Relaxed surfaces of Ta3AlB8 (P6/mmm)

Miller indices refer to the conventional cell with roughly a = 3.0 Å, c = 13.5 Å. A slab's termination, or an adsorbate's site, needn't be the most stable one. Unless it was free, the lattice is the bulk crystal's, which may come from another functional.

A (0001) slab (2 Al, 16 B and 6 Ta atoms), relaxed in r2SCAN:
24
Lattice="3.0438 0 0 0 5.2719 0 0 0 28.3622" pbc="T T F"
Al 0 0 7.583
B 0 1.75 9.125
B 0 3.522 9.125
B 1.522 0.883 9.197
B 1.522 4.389 9.197
Ta 1.522 2.636 10.845
Ta 0 0 10.902
B 1.522 0.883 12.511
B 0 1.762 12.514
B 0 3.51 12.514
B 1.522 4.389 12.511
Ta 0 0 14.169
Ta 1.522 2.636 14.193
B 1.522 0.874 15.848
B 1.522 4.398 15.848
B 0 1.753 15.851
B 0 3.519 15.851
Ta 0 0 17.517
Ta 1.522 2.636 17.46
B 1.522 0.886 19.237
B 0 1.753 19.165
B 0 3.519 19.165
B 1.522 4.386 19.237
Al 1.522 2.636 20.779

A (0001) slab (1 Al, 8 B and 3 Ta atoms), relaxed in r2SCAN with the first 6 atoms held:
12
Lattice="3.0438 0 0 -1.5219 2.636 0 0 0 26.7383" pbc="T T F"
Ta 0 0 10.877
B 1.522 0.879 12.509
B 0 1.757 12.509
Ta 0 0 14.181
B 1.522 0.879 15.853
B 0 1.757 15.853
Al 0 0 7.366
B 1.522 0.879 9.09
B 0 1.757 9.09
Ta 0 0 17.483
B 1.522 0.879 19.144
B 0 1.757 19.144
